Relaxed structures from a DFT study of the reaction HfCl4 → HfCl3* + Cl* (dissociative adsorption) on bare GaN(10-10)

They can include metastable forms and reference structures, such as a clean host or a free molecule. Learned potentials proposed many of the starting structures, and made any amorphous part.

A slab (48 Ga and 48 N atoms), relaxed in r2SCAN+rVV10 with the first 48 atoms held:
96
Lattice="10.8451 0 0 -4.9375 9.0948 0 0 0 25" pbc="T T F"
N 8.517 0.959 6
N 0.464 2.475 6
N 3.256 3.991 6
N 6.048 5.507 6
N -2.005 7.022 6
N 0.787 8.538 6
Ga 1.319 0.9 6.248
Ga 4.111 2.416 6.248
Ga 6.903 3.932 6.249
Ga -1.15 5.448 6.248
Ga 1.642 6.963 6.248
Ga 4.434 8.479 6.248
Ga 6.825 0.746 6.797
Ga -1.228 2.262 6.797
Ga 1.564 3.777 6.797
Ga 4.356 5.293 6.797
Ga -3.697 6.809 6.797
Ga -0.904 8.325 6.797
N 3.105 0.939 6.881
N 5.897 2.455 6.882
N -2.155 3.97 6.882
N 0.637 5.486 6.881
N 3.429 7.002 6.881
N -4.624 8.518 6.881
N 7.118 0.207 8.729
N -0.935 1.723 8.729
N 1.857 3.238 8.729
N 4.649 4.754 8.729
N -3.404 6.27 8.729
N -0.612 7.786 8.729
Ga -0.011 0.02 8.779
Ga 2.781 1.536 8.779
Ga 5.574 3.052 8.779
Ga -2.48 4.567 8.779
Ga 0.313 6.083 8.779
Ga 3.105 7.599 8.779
N 1.699 0.199 9.649
Ga 8.215 1.515 9.622
N 4.491 1.715 9.649
Ga 0.163 3.03 9.622
N 7.283 3.232 9.65
Ga 2.955 4.546 9.622
N -0.77 4.747 9.649
Ga 5.747 6.062 9.622
N 2.023 6.262 9.649
Ga -2.306 7.577 9.622
N 4.815 7.778 9.649
Ga 0.486 9.093 9.622
Ga 1.396 0.757 11.509
N 8.518 0.957 11.48
Ga 4.189 2.273 11.509
N 0.465 2.473 11.48
Ga 6.981 3.788 11.51
N 3.257 3.989 11.48
Ga -1.072 5.305 11.509
N 6.049 5.505 11.48
Ga 1.72 6.82 11.509
N -2.004 7.02 11.479
Ga 4.512 8.336 11.508
N 0.789 8.536 11.48
Ga 6.807 0.779 12.348
Ga -1.246 2.295 12.348
Ga 1.546 3.811 12.347
Ga 4.339 5.327 12.347
Ga -3.714 6.843 12.348
Ga -0.923 8.358 12.347
N 3.091 0.964 12.4
N 5.884 2.48 12.4
N -2.169 3.997 12.4
N 0.622 5.512 12.4
N 3.414 7.028 12.4
N -4.639 8.544 12.4
N 7.132 0.181 14.243
N -0.921 1.697 14.243
N 1.87 3.215 14.243
N 4.663 4.729 14.243
N -3.39 6.246 14.242
N -0.599 7.759 14.243
Ga 2.797 1.506 14.334
Ga 5.59 3.021 14.333
Ga -2.462 4.538 14.333
Ga 0.33 6.053 14.333
Ga 3.121 7.569 14.333
Ga -4.932 9.085 14.333
Ga 5.345 0.142 14.874
Ga 8.137 1.659 14.875
Ga 0.083 3.176 14.873
Ga 2.876 4.692 14.874
Ga 5.667 6.209 14.873
Ga -2.386 7.724 14.873
N 1.697 0.202 15.13
N 4.49 1.716 15.13
N 7.283 3.234 15.128
N -0.77 4.75 15.13
N 2.021 6.266 15.13
N 4.813 7.782 15.129

A slab (4 Cl, 48 Ga, 1 Hf and 48 N atoms), relaxed in r2SCAN+rVV10 with the first 48 atoms held:
101
Lattice="10.8451 0 0 -4.9375 9.0948 0 0 0 25" pbc="T T F"
N 8.517 0.959 6
N 0.464 2.475 6
N 3.256 3.991 6
N 6.048 5.507 6
N -2.005 7.022 6
N 0.787 8.538 6
Ga 1.319 0.9 6.248
Ga 4.111 2.416 6.248
Ga 6.903 3.932 6.249
Ga -1.15 5.448 6.248
Ga 1.642 6.963 6.248
Ga 4.434 8.479 6.248
Ga 6.825 0.746 6.797
Ga -1.228 2.262 6.797
Ga 1.564 3.777 6.797
Ga 4.356 5.293 6.797
Ga -3.697 6.809 6.797
Ga -0.904 8.325 6.797
N 3.105 0.939 6.881
N 5.897 2.455 6.882
N -2.155 3.97 6.882
N 0.637 5.486 6.881
N 3.429 7.002 6.881
N -4.624 8.518 6.881
N 7.118 0.207 8.729
N -0.935 1.723 8.729
N 1.857 3.238 8.729
N 4.649 4.754 8.729
N -3.404 6.27 8.729
N -0.612 7.786 8.729
Ga -0.011 0.02 8.779
Ga 2.781 1.536 8.779
Ga 5.574 3.052 8.779
Ga -2.48 4.567 8.779
Ga 0.313 6.083 8.779
Ga 3.105 7.599 8.779
N 1.699 0.199 9.649
Ga 8.215 1.515 9.622
N 4.491 1.715 9.649
Ga 0.163 3.03 9.622
N 7.283 3.232 9.65
Ga 2.955 4.546 9.622
N -0.77 4.747 9.649
Ga 5.747 6.062 9.622
N 2.023 6.262 9.649
Ga -2.306 7.577 9.622
N 4.815 7.778 9.649
Ga 0.486 9.093 9.622
Ga 1.358 0.758 11.457
N 8.519 0.965 11.493
Ga 4.209 2.305 11.457
N 0.465 2.484 11.484
Ga 6.975 3.789 11.522
N 3.248 3.995 11.484
Ga -1.084 5.3 11.511
N 6.042 5.508 11.493
Ga 1.73 6.827 11.511
N -2.009 7.016 11.48
Ga 4.515 8.341 11.522
N 0.795 8.539 11.48
N 3.113 0.925 12.238
Ga 6.806 0.768 12.373
Ga -1.235 2.303 12.383
N 5.86 2.47 12.429
Ga 1.521 3.857 12.368
N 8.664 3.995 12.414
Ga 4.326 5.322 12.383
N 0.607 5.54 12.389
Ga -3.704 6.837 12.373
N 3.422 7.036 12.414
Ga -0.895 8.307 12.371
N -4.617 8.557 12.429
Ga 2.75 1.595 13.93
N 1.848 3.254 14.216
Ga 0.019 0.011 14.339
N 7.117 0.188 14.267
N -0.907 1.704 14.263
Ga 5.565 3.022 14.339
N 4.649 4.72 14.263
Ga 0.346 6.022 14.345
N -3.388 6.261 14.267
N -0.594 7.753 14.255
Ga -2.456 4.524 14.354
Ga 3.128 7.556 14.354
Ga 8.153 1.647 14.898
Ga 5.669 6.187 14.898
Ga 5.4 0.033 15.045
Ga -2.323 7.614 15.047
N 1.842 0.305 15.058
N 4.326 1.653 15.057
Ga 0.112 3.129 15.089
N 7.256 3.207 15.132
Ga 2.899 4.642 15.089
N -0.772 4.736 15.135
N 2.033 6.259 15.135
N 4.851 7.789 15.133
Hf 2.99 1.15 16.593
Cl 0.671 2.092 17.226
Cl 3.464 3.608 17.225
Cl 5.307 0.186 17.398
Cl -2.405 7.773 17.397

A slab (4 Cl, 48 Ga, 1 Hf and 48 N atoms), relaxed in r2SCAN+rVV10 with the first 48 atoms held:
101
Lattice="10.8451 0 0 -4.9375 9.0948 0 0 0 25" pbc="T T F"
N 8.517 0.959 6
N 0.464 2.475 6
N 3.256 3.991 6
N 6.048 5.507 6
N -2.005 7.022 6
N 0.787 8.538 6
Ga 1.319 0.9 6.248
Ga 4.111 2.416 6.248
Ga 6.903 3.932 6.249
Ga -1.15 5.448 6.248
Ga 1.642 6.963 6.248
Ga 4.434 8.479 6.248
Ga 6.825 0.746 6.797
Ga -1.228 2.262 6.797
Ga 1.564 3.777 6.797
Ga 4.356 5.293 6.797
Ga -3.697 6.809 6.797
Ga -0.904 8.325 6.797
N 3.105 0.939 6.881
N 5.897 2.455 6.882
N -2.155 3.97 6.882
N 0.637 5.486 6.881
N 3.429 7.002 6.881
N -4.624 8.518 6.881
N 7.118 0.207 8.729
N -0.935 1.723 8.729
N 1.857 3.238 8.729
N 4.649 4.754 8.729
N -3.404 6.27 8.729
N -0.612 7.786 8.729
Ga -0.011 0.02 8.779
Ga 2.781 1.536 8.779
Ga 5.574 3.052 8.779
Ga -2.48 4.567 8.779
Ga 0.313 6.083 8.779
Ga 3.105 7.599 8.779
N 1.699 0.199 9.649
Ga 8.215 1.515 9.622
N 4.491 1.715 9.649
Ga 0.163 3.03 9.622
N 7.283 3.232 9.65
Ga 2.955 4.546 9.622
N -0.77 4.747 9.649
Ga 5.747 6.062 9.622
N 2.023 6.262 9.649
Ga -2.306 7.577 9.622
N 4.815 7.778 9.649
Ga 0.486 9.093 9.622
Ga 1.406 0.769 11.53
N 8.539 0.962 11.464
Ga 4.156 2.28 11.474
N 0.464 2.48 11.495
Ga 6.993 3.818 11.474
N 3.255 3.996 11.481
Ga -1.084 5.297 11.523
N 6.042 5.509 11.482
Ga 1.712 6.809 11.506
N -2.015 7.02 11.49
Ga 4.53 8.338 11.507
N 0.776 8.525 11.466
Ga 6.838 0.741 12.306
N 5.894 2.45 12.304
Ga 9.597 2.285 12.382
Ga 1.558 3.814 12.382
N 8.647 3.983 12.442
Ga 4.324 5.348 12.375
N 0.609 5.508 12.404
Ga 7.116 6.838 12.383
N 3.411 7.038 12.369
Ga -0.924 8.353 12.35
N -4.626 8.557 12.413
N 3.124 0.985 12.461
Ga 5.583 3.075 14.048
N 7.142 0.188 14.146
N 4.648 4.739 14.227
N 9.894 1.707 14.284
N 1.884 3.225 14.257
Ga 0.334 6.045 14.336
N 7.441 6.244 14.255
Ga 3.136 7.55 14.299
N -0.605 7.78 14.26
Ga 2.809 1.537 14.396
Ga 8.353 4.541 14.366
Ga 5.91 9.083 14.353
Ga 5.422 0.086 14.86
Ga 0.096 3.168 14.896
Ga -2.397 7.712 14.894
Ga 8.149 1.552 15.031
N -0.789 4.735 15.131
Ga 2.888 4.675 15.084
Ga 5.682 6.167 15.072
N 2.011 6.29 15.099
N 4.811 7.779 15.103
N 1.721 0.213 15.151
N 7.16 3.2 15.173
N 4.641 1.762 15.262
Hf 5.723 2.85 16.808
Cl 7.566 0.994 17.188
Cl 3.323 3.797 17.17
Cl 6.212 5.305 17.229
Cl 5.494 2.348 19.098

A slab (4 Cl, 48 Ga, 1 Hf and 48 N atoms), relaxed in r2SCAN+rVV10 with the first 48 atoms held:
101
Lattice="10.8451 0 0 -4.9375 9.0948 0 0 0 25" pbc="T T F"
N 8.517 0.959 6
N 0.464 2.475 6
N 3.256 3.991 6
N 6.048 5.507 6
N -2.005 7.022 6
N 0.787 8.538 6
Ga 1.319 0.9 6.248
Ga 4.111 2.416 6.248
Ga 6.903 3.932 6.249
Ga -1.15 5.448 6.248
Ga 1.642 6.963 6.248
Ga 4.434 8.479 6.248
Ga 6.825 0.746 6.797
Ga -1.228 2.262 6.797
Ga 1.564 3.777 6.797
Ga 4.356 5.293 6.797
Ga -3.697 6.809 6.797
Ga -0.904 8.325 6.797
N 3.105 0.939 6.881
N 5.897 2.455 6.882
N -2.155 3.97 6.882
N 0.637 5.486 6.881
N 3.429 7.002 6.881
N -4.624 8.518 6.881
N 7.118 0.207 8.729
N -0.935 1.723 8.729
N 1.857 3.238 8.729
N 4.649 4.754 8.729
N -3.404 6.27 8.729
N -0.612 7.786 8.729
Ga -0.011 0.02 8.779
Ga 2.781 1.536 8.779
Ga 5.574 3.052 8.779
Ga -2.48 4.567 8.779
Ga 0.313 6.083 8.779
Ga 3.105 7.599 8.779
N 1.699 0.199 9.649
Ga 8.215 1.515 9.622
N 4.491 1.715 9.649
Ga 0.163 3.03 9.622
N 7.283 3.232 9.65
Ga 2.955 4.546 9.622
N -0.77 4.747 9.649
Ga 5.747 6.062 9.622
N 2.023 6.262 9.649
Ga -2.306 7.577 9.622
N 4.815 7.778 9.649
Ga 0.486 9.093 9.622
Ga 1.409 0.768 11.506
N 8.51 0.956 11.475
Ga 4.203 2.274 11.527
N 0.47 2.478 11.476
Ga 6.96 3.793 11.478
N 3.258 3.986 11.487
Ga -1.061 5.32 11.48
N 6.044 5.508 11.471
Ga 1.705 6.817 11.522
N -1.999 7.023 11.471
Ga 4.499 8.335 11.505
N 0.778 8.537 11.492
N 8.685 3.969 12.325
Ga -3.724 6.88 12.319
Ga 6.814 0.775 12.365
N 3.107 0.967 12.407
Ga 9.618 2.257 12.364
Ga 1.544 3.8 12.367
Ga 4.34 5.323 12.353
N 0.598 5.5 12.441
N 3.404 7.019 12.405
Ga -0.932 8.344 12.389
N -4.649 8.566 12.372
N 5.915 2.501 12.452
Ga -2.484 4.596 14.081
N 7.437 6.269 14.144
N 7.116 0.196 14.237
N 9.916 1.71 14.224
N 1.882 3.218 14.242
Ga 2.817 1.491 14.342
N 4.687 4.72 14.268
Ga 3.101 7.564 14.335
N -0.626 7.737 14.285
Ga -4.914 9.094 14.313
Ga 5.631 3.03 14.382
Ga 0.298 6.035 14.37
Ga 5.679 6.229 14.848
Ga 5.339 0.114 14.901
Ga 2.892 4.68 14.894
Ga 0.171 3.053 15.027
N 1.705 0.202 15.106
Ga 8.198 1.522 15.054
N 4.529 1.719 15.142
N 2.004 6.241 15.133
Ga -2.401 7.661 15.067
N 4.808 7.787 15.087
N -0.876 4.677 15.163
N 7.41 3.339 15.252
Hf -2.11 3.942 16.813
Cl -2.457 6.492 17.112
Cl 8.351 1.282 17.271
Cl 0.228 2.98 17.351
Cl 8.003 4.071 19.051

A slab (4 Cl, 48 Ga, 1 Hf and 48 N atoms), relaxed in r2SCAN+rVV10 with the first 48 atoms held:
101
Lattice="10.8451 0 0 -4.9375 9.0948 0 0 0 25" pbc="T T F"
N 8.517 0.959 6
N 0.464 2.475 6
N 3.256 3.991 6
N 6.048 5.507 6
N -2.005 7.022 6
N 0.787 8.538 6
Ga 1.319 0.9 6.248
Ga 4.111 2.416 6.248
Ga 6.903 3.932 6.249
Ga -1.15 5.448 6.248
Ga 1.642 6.964 6.248
Ga 4.434 8.479 6.248
Ga 6.825 0.746 6.797
Ga -1.228 2.262 6.797
Ga 1.564 3.777 6.797
Ga 4.356 5.293 6.797
Ga -3.697 6.809 6.797
Ga -0.904 8.325 6.797
N 3.105 0.939 6.881
N 5.898 2.455 6.882
N -2.156 3.97 6.882
N 0.637 5.486 6.881
N 3.429 7.002 6.882
N -4.624 8.518 6.882
N 7.118 0.207 8.729
N -0.935 1.723 8.729
N 1.857 3.238 8.729
N 4.649 4.754 8.729
N -3.404 6.27 8.729
N -0.612 7.786 8.729
Ga -0.011 0.02 8.779
Ga 2.781 1.536 8.779
Ga 5.574 3.052 8.779
Ga -2.48 4.567 8.779
Ga 0.313 6.083 8.779
Ga 3.105 7.599 8.779
N 1.699 0.199 9.649
Ga 8.215 1.515 9.622
N 4.491 1.715 9.649
Ga 0.162 3.03 9.622
N 7.283 3.232 9.65
Ga 2.955 4.546 9.622
N -0.77 4.747 9.649
Ga 5.746 6.062 9.622
N 2.023 6.262 9.649
Ga -2.306 7.578 9.622
N 4.815 7.778 9.649
Ga 0.486 9.093 9.622
Ga 1.409 0.769 11.506
N 8.509 0.956 11.476
Ga 4.204 2.275 11.527
N 0.469 2.478 11.475
Ga 6.96 3.792 11.479
N 3.258 3.986 11.486
Ga -1.062 5.32 11.48
N 6.043 5.508 11.471
Ga 1.704 6.817 11.521
N -1.998 7.024 11.471
Ga 4.498 8.336 11.505
N 0.779 8.537 11.492
N 8.685 3.969 12.327
Ga -3.724 6.879 12.318
Ga 6.813 0.775 12.366
N 3.107 0.967 12.406
Ga 9.618 2.258 12.365
Ga 1.544 3.801 12.366
Ga 4.34 5.324 12.351
N 0.596 5.5 12.441
N 3.403 7.02 12.405
Ga -0.933 8.345 12.389
N -4.649 8.566 12.371
N 5.915 2.502 12.453
Ga -2.486 4.595 14.084
N 7.436 6.269 14.141
N 7.114 0.197 14.238
N 9.915 1.71 14.223
N 1.881 3.22 14.239
Ga 0.023 -0.001 14.311
Ga 2.817 1.492 14.341
N 4.686 4.722 14.266
Ga 3.1 7.566 14.335
N -0.627 7.736 14.286
Ga 5.632 3.033 14.384
Ga 0.297 6.036 14.369
Ga 5.678 6.233 14.844
Ga 5.337 0.114 14.901
Ga 2.891 4.681 14.892
Ga 0.173 3.051 15.027
N 1.705 0.204 15.103
Ga 8.196 1.524 15.053
N 4.528 1.721 15.144
N 2.004 6.242 15.132
Ga -2.403 7.661 15.066
N 4.806 7.79 15.086
N -0.876 4.676 15.166
N 7.408 3.34 15.254
Hf -2.099 3.941 16.814
Cl -2.47 6.49 17.107
Cl 8.341 1.291 17.273
Cl 0.242 2.972 17.345
Cl 8.077 4.072 19.072

A slab (4 Cl, 48 Ga, 1 Hf and 48 N atoms), relaxed in r2SCAN+rVV10 with the first 48 atoms held:
101
Lattice="10.8451 0 0 -4.9375 9.0948 0 0 0 25" pbc="T T F"
N 8.517 0.959 6
N 0.464 2.475 6
N 3.256 3.991 6
N 6.048 5.507 6
N -2.005 7.022 6
N 0.787 8.538 6
Ga 1.319 0.9 6.248
Ga 4.111 2.416 6.248
Ga 6.903 3.932 6.249
Ga -1.15 5.448 6.248
Ga 1.642 6.964 6.248
Ga 4.434 8.479 6.248
Ga 6.825 0.746 6.797
Ga -1.228 2.262 6.797
Ga 1.564 3.777 6.797
Ga 4.356 5.293 6.797
Ga -3.697 6.809 6.797
Ga -0.904 8.325 6.797
N 3.105 0.939 6.881
N 5.898 2.455 6.882
N -2.156 3.97 6.882
N 0.637 5.486 6.881
N 3.429 7.002 6.882
N -4.624 8.518 6.882
N 7.118 0.207 8.729
N -0.935 1.723 8.729
N 1.857 3.238 8.729
N 4.649 4.754 8.729
N -3.404 6.27 8.729
N -0.612 7.786 8.729
Ga -0.011 0.02 8.779
Ga 2.781 1.536 8.779
Ga 5.574 3.052 8.779
Ga -2.48 4.567 8.779
Ga 0.313 6.083 8.779
Ga 3.105 7.599 8.779
N 1.699 0.199 9.649
Ga 8.215 1.515 9.622
N 4.491 1.715 9.649
Ga 0.162 3.03 9.622
N 7.283 3.232 9.65
Ga 2.955 4.546 9.622
N -0.77 4.747 9.649
Ga 5.746 6.062 9.622
N 2.023 6.262 9.649
Ga -2.306 7.578 9.622
N 4.815 7.778 9.649
Ga 0.486 9.093 9.622
Ga 1.36 0.762 11.464
N 8.521 0.969 11.477
Ga 4.206 2.307 11.462
N 0.465 2.484 11.491
Ga 6.967 3.783 11.525
N 3.243 3.992 11.49
Ga -1.083 5.295 11.509
N 6.041 5.505 11.491
Ga 1.737 6.819 11.51
N -2.004 7.02 11.487
Ga 4.512 8.347 11.519
N 0.805 8.533 11.463
N 3.116 0.922 12.267
Ga 6.806 0.772 12.363
Ga -1.246 2.299 12.382
N 5.847 2.47 12.439
Ga 1.526 3.84 12.388
N 8.657 3.995 12.408
Ga 4.325 5.32 12.385
N 0.61 5.529 12.385
Ga 7.13 6.84 12.352
N 3.43 7.035 12.403
Ga -0.866 8.315 12.357
N -4.615 8.563 12.438
Ga 2.806 1.545 13.981
N 7.11 0.207 14.193
N -0.926 1.713 14.261
N 1.866 3.204 14.264
Ga 8.375 4.526 14.343
N 4.653 4.713 14.261
Ga 0.334 6.045 14.329
N -3.395 6.273 14.268
Ga 3.106 7.586 14.34
N -0.569 7.804 14.263
Ga 10.831 0.022 14.352
Ga 5.558 3.005 14.372
Ga 8.126 1.631 14.916
Ga 5.651 6.195 14.891
Ga -2.328 7.689 14.875
Ga 0.076 3.155 15.067
N 7.255 3.214 15.136
Ga 2.896 4.664 15.066
N -0.788 4.767 15.108
N 2.026 6.259 15.074
N 4.83 7.79 15.127
Ga 5.463 0.036 15.181
N 1.798 0.282 15.167
N 4.332 1.652 15.206
Hf 2.783 1.461 16.647
Cl 0.468 2.28 17.239
Cl 1.337 8.963 17.207
Cl 3.369 3.839 17.279
Cl -1.857 8.977 18.303
